Relaxed structures: P63mc GaN(11-20) on Fm-3m CaO(100)

2 cells of GaN(11-20) on 5 of CaO(100), with [1-10-1] along [01-3]; the film is strained by +3.4% and −2.8% in the plane and +0.3% along its normal. The learned potential PET-MAD placed the film on the substrate, for up to three pairs of terminations. DFT then relaxed up to 6 Å on each side of the interface, with the rest of the substrate held and the rest of the film rigid, and the same atoms of each slab alone.

The interface (40 Ca, 48 Ga, 48 N and 40 O atoms), relaxed in r2SCAN+rVV10:
176
Lattice="3.3892 6.7783 0 -6.7783 3.3892 0 0 0 50.4" pbc="T T F"
Ca -1.694 1.692 6.867
O -3.39 3.386 6.898
O -0.001 3.386 6.898
Ca -5.083 5.081 6.867
Ca -1.694 5.081 6.867
Ca 1.696 5.081 6.867
O -3.39 6.775 6.898
O -0.001 6.775 6.898
O 3.389 6.775 6.898
Ca -1.694 8.47 6.867
O -1.695 1.694 9.243
Ca -6.778 3.388 9.233
Ca -3.389 3.388 9.233
Ca 0.001 3.388 9.233
O -5.085 5.084 9.243
O -1.695 5.084 9.243
O 1.694 5.084 9.243
Ca -3.389 6.777 9.233
Ca 0.001 6.777 9.233
O -1.695 8.473 9.243
O 0 0 11.625
Ca -1.695 1.695 11.625
O -3.389 3.389 11.625
O 0 3.389 11.625
Ca -5.084 5.084 11.625
Ca -1.695 5.084 11.625
Ca 1.695 5.084 11.625
O -3.389 6.778 11.625
O 0 6.778 11.625
Ca -1.695 8.473 11.625
Ca 0 0 14.022
O -1.695 1.695 14.022
Ca -3.389 3.389 14.022
Ca 0 3.389 14.022
O -5.084 5.084 14.022
O -1.695 5.084 14.022
O 1.695 5.084 14.022
Ca -3.389 6.778 14.022
Ca 0 6.778 14.022
O -1.695 8.473 14.022
O 0 0 16.418
Ca -1.695 1.695 16.418
O -3.389 3.389 16.418
O 0 3.389 16.418
Ca -5.084 5.084 16.418
Ca -1.695 5.084 16.418
Ca 1.695 5.084 16.418
O -3.389 6.778 16.418
O 0 6.778 16.418
Ca -1.695 8.473 16.418
Ca 0 0 18.815
O -1.695 1.695 18.815
Ca -3.389 3.389 18.815
Ca 0 3.389 18.815
O -5.084 5.084 18.815
O -1.695 5.084 18.815
O 1.695 5.084 18.815
Ca -3.389 6.778 18.815
Ca 0 6.778 18.815
O -1.695 8.473 18.815
Ca -1.66 1.668 21.225
O -3.335 3.364 21.186
O -0.007 3.405 21.245
Ca -5.113 5.074 21.178
Ca -1.685 5.114 21.174
Ca 1.675 5.099 21.196
O 3.349 6.742 21.228
O -3.446 6.811 21.206
O 0.056 6.792 21.213
Ca -1.693 8.464 21.194
O -5.074 5.001 23.387
O -1.743 5.18 23.398
O -1.607 8.507 23.433
Ca -3.348 3.449 23.486
Ca -3.484 6.672 23.574
Ca -6.594 3.307 23.737
Ca -0.068 3.448 23.673
Ca -0.12 6.842 23.711
O -1.47 1.664 23.852
O 1.508 5.065 23.991
Ga -1.479 1.764 25.885
Ga 1.509 5.491 25.929
N -1.781 3.631 26.002
N 0.63 7.184 26.04
N -3.364 8.802 26.045
N -4.216 5.728 26.084
Ga -3.542 4.034 26.42
Ga -2.953 7.051 26.45
N -0.144 1.419 27.469
N 0.813 4.514 27.527
Ga -1.098 4.577 27.562
Ga -5.429 6.027 27.56
Ga -0.262 7.689 27.621
Ga -2.841 9.752 27.599
N -4.295 2.824 27.666
N -1.736 6.461 27.732
Ga -1.129 1.79 29.155
N -1.736 3.678 29.202
Ga 1.403 5.454 29.167
N -4.354 5.636 29.207
N 0.779 7.332 29.223
N -3.442 8.762 29.206
Ga -3.675 3.768 29.271
Ga -2.849 6.865 29.285
N -0.094 1.405 30.778
N -4.299 2.812 30.819
N 0.799 4.525 30.782
Ga -1.131 4.6 30.797
Ga -5.383 6.025 30.802
N -1.77 6.479 30.827
Ga -0.274 7.712 30.801
Ga -2.849 9.696 30.799
Ga -1.132 1.787 32.393
N -1.75 3.671 32.392
Ga -3.687 3.76 32.393
Ga 1.397 5.455 32.393
N -4.322 5.638 32.393
Ga -2.827 6.871 32.393
N 0.762 7.333 32.393
N -3.444 8.755 32.392
N -0.086 1.402 33.989
N -4.292 2.824 33.988
N 0.792 4.518 33.988
Ga -1.145 4.608 33.988
Ga -5.369 6.024 33.989
N -1.78 6.485 33.989
Ga -0.285 7.718 33.989
Ga -2.839 9.691 33.988
Ga -1.132 1.787 35.584
N -1.75 3.671 35.584
Ga -3.687 3.76 35.584
Ga 1.397 5.455 35.584
N -4.322 5.638 35.584
Ga -2.827 6.871 35.584
N 0.762 7.333 35.584
N -3.444 8.755 35.584
N -0.086 1.402 37.18
N -4.292 2.824 37.18
N 0.792 4.518 37.18
Ga -1.145 4.608 37.18
Ga -5.369 6.024 37.18
N -1.78 6.485 37.18
Ga -0.285 7.718 37.18
Ga -2.839 9.691 37.18
Ga -1.132 1.787 38.776
N -1.75 3.671 38.775
Ga -3.687 3.76 38.775
Ga 1.397 5.455 38.775
N -4.322 5.638 38.776
Ga -2.827 6.871 38.776
N 0.762 7.333 38.776
N -3.444 8.755 38.775
Ga -1.14 4.617 40.346
Ga -5.377 6.028 40.347
Ga -0.293 7.723 40.347
Ga -2.834 9.7 40.346
N -0.096 1.407 40.373
N -4.287 2.833 40.373
N 0.797 4.528 40.373
N -1.79 6.49 40.373
Ga -1.149 1.779 42.003
N -1.749 3.669 41.967
Ga -3.667 3.764 42.003
Ga 1.416 5.458 42.003
N -4.322 5.636 41.969
Ga -2.844 6.863 42.003
N 0.762 7.33 41.969
N -3.443 8.753 41.967
Ga 1.187 2.706 43.336
Ga -6.093 3.104 43.335
Ga -1.009 4.799 43.335
Ga -0.508 7.79 43.336
N -0.085 1.373 43.555
N -4.278 2.799 43.553
N 0.806 4.494 43.553
N -1.779 6.457 43.555

The strained slab of P63mc GaN(11-20) alone (48 Ga and 48 N atoms), relaxed in r2SCAN+rVV10:
96
Lattice="3.3892 6.7783 0 -6.7783 3.3892 0 0 0 30.72" pbc="T T F"
N -1.735 3.642 6.597
N -4.309 5.609 6.597
N 0.775 7.303 6.597
N -3.429 8.726 6.597
Ga -1.344 1.856 6.804
Ga -3.55 3.945 6.804
Ga 1.534 5.64 6.804
Ga -3.038 6.94 6.804
Ga -1.12 4.604 8.142
Ga -5.378 6.009 8.142
Ga -0.294 7.704 8.142
Ga -2.815 9.688 8.142
N -0.075 1.392 8.178
N -4.286 2.813 8.178
N 0.798 4.507 8.178
N -1.77 6.476 8.178
Ga -1.133 1.784 9.795
N -1.739 3.674 9.778
Ga -3.676 3.761 9.795
Ga 1.408 5.456 9.795
N -4.325 5.637 9.778
Ga -2.828 6.868 9.795
N 0.759 7.331 9.778
N -3.434 8.758 9.778
N -0.078 1.398 11.374
N -4.288 2.819 11.374
N 0.796 4.513 11.374
Ga -1.138 4.603 11.368
Ga -5.363 6.019 11.369
N -1.772 6.481 11.374
Ga -0.279 7.714 11.369
Ga -2.833 9.687 11.368
Ga -1.127 1.785 12.963
N -1.745 3.669 12.963
Ga -3.682 3.758 12.963
Ga 1.402 5.453 12.963
N -4.317 5.636 12.963
Ga -2.822 6.869 12.963
N 0.767 7.33 12.963
N -3.439 8.752 12.963
N -0.081 1.399 14.559
N -4.286 2.821 14.559
N 0.797 4.516 14.559
Ga -1.14 4.605 14.559
Ga -5.364 6.021 14.559
N -1.775 6.483 14.559
Ga -0.28 7.716 14.559
Ga -2.834 9.689 14.559
Ga -1.127 1.785 16.155
N -1.745 3.669 16.154
Ga -3.682 3.758 16.154
Ga 1.402 5.453 16.154
N -4.317 5.636 16.155
Ga -2.822 6.869 16.155
N 0.767 7.33 16.155
N -3.439 8.752 16.154
N -0.081 1.399 17.75
N -4.286 2.821 17.75
N 0.797 4.516 17.75
Ga -1.14 4.605 17.75
Ga -5.364 6.021 17.75
N -1.775 6.483 17.75
Ga -0.28 7.716 17.75
Ga -2.834 9.689 17.75
Ga -1.127 1.785 19.346
N -1.745 3.669 19.346
Ga -3.682 3.758 19.346
Ga 1.402 5.453 19.346
N -4.317 5.636 19.346
Ga -2.822 6.869 19.346
N 0.767 7.33 19.346
N -3.439 8.752 19.346
N -0.091 1.404 20.944
N -4.282 2.831 20.943
N 0.802 4.525 20.943
Ga -1.135 4.614 20.917
Ga -5.372 6.026 20.918
N -1.785 6.488 20.944
Ga -0.288 7.72 20.918
Ga -2.829 9.698 20.917
N -1.744 3.667 22.538
N -4.317 5.633 22.539
N 0.767 7.328 22.539
N -3.438 8.751 22.538
Ga -1.144 1.777 22.573
Ga -3.662 3.761 22.573
Ga 1.421 5.456 22.573
Ga -2.838 6.861 22.573
Ga 1.192 2.704 23.906
Ga -6.088 3.102 23.905
Ga -1.004 4.796 23.905
Ga -0.503 7.788 23.906
N -0.08 1.371 24.125
N -4.273 2.797 24.123
N 0.811 4.491 24.123
N -1.774 6.454 24.125
